Relaxed surfaces of Ga2Ti7O6 (C2/m)

Miller indices refer to the conventional cell with roughly a = 17.3 Å, b = 3.0 Å, c = 7.2 Å, beta = 105.9°. A slab's termination, or an adsorbate's site, needn't be the most stable one. Unless it was free, the lattice is the bulk crystal's, which may come from another functional.

A (20-1) slab with O added as an adsorbate (Ga8O25Ti28), relaxed in RPBE with the first 46 atoms held:
61
Lattice="6.0058 0 0 1.5014 9.7684 0 0 0 27.1107" pbc="T T F"
O 1.501 2.607 6.167
O 4.504 2.607 6.167
Ti 3.003 3.888 6.63
Ti 6.006 3.888 6.63
O 1.501 5.168 6.66
O 4.504 5.168 6.66
O 3.003 9.372 6.894
O 6.006 9.372 6.894
Ti 1.501 1.395 7.635
Ti 4.504 1.395 7.635
Ti 1.501 8.537 7.877
Ti 4.504 8.537 7.877
O 3.003 7.137 8.401
O 6.006 7.137 8.401
Ti 1.501 5.573 8.67
Ti 4.504 5.573 8.67
Ga 3.003 3.301 9.145
Ga 6.006 3.301 9.145
Ga 3.003 0.413 9.946
Ga 6.006 0.413 9.946
Ti 3.003 7.953 10.418
Ti 6.006 7.953 10.418
O 1.501 6.377 10.673
O 4.504 6.377 10.673
Ti 3.003 4.973 11.219
Ti 6.006 4.973 11.219
Ti 1.501 2.31 11.251
Ti 4.504 2.31 11.251
O 1.501 3.997 12.187
O 4.504 3.997 12.187
O 3.003 8.355 12.424
O 6.006 8.355 12.424
Ti 0 0 12.707
Ti 3.003 0 12.707
O 1.501 1.414 12.991
O 4.504 1.414 12.991
O 3.003 5.772 13.227
O 6.006 5.772 13.227
Ti 1.501 4.795 14.196
Ti 4.504 4.795 14.196
Ti 3.003 7.458 14.163
Ti 6.006 7.458 14.163
O 3.003 3.391 14.741
O 6.006 3.391 14.741
Ti 1.501 1.816 14.997
Ti 4.504 1.816 14.997
Ga 1.5 9.339 15.548
Ga 4.505 9.313 15.585
Ga 1.505 6.404 16.316
Ga 4.5 6.505 16.511
Ti 2.999 4.188 16.587
Ti 6.01 4.197 16.586
O 1.501 2.777 17.145
O 4.504 2.769 17.139
Ti 6.006 1.358 17.546
Ti 3.003 1.295 17.572
Ti 2.882 8.502 17.819
Ti 6.125 8.499 17.818
O 1.508 0.509 18.561
O 4.498 0.507 18.559
O 1.501 7.828 18.872
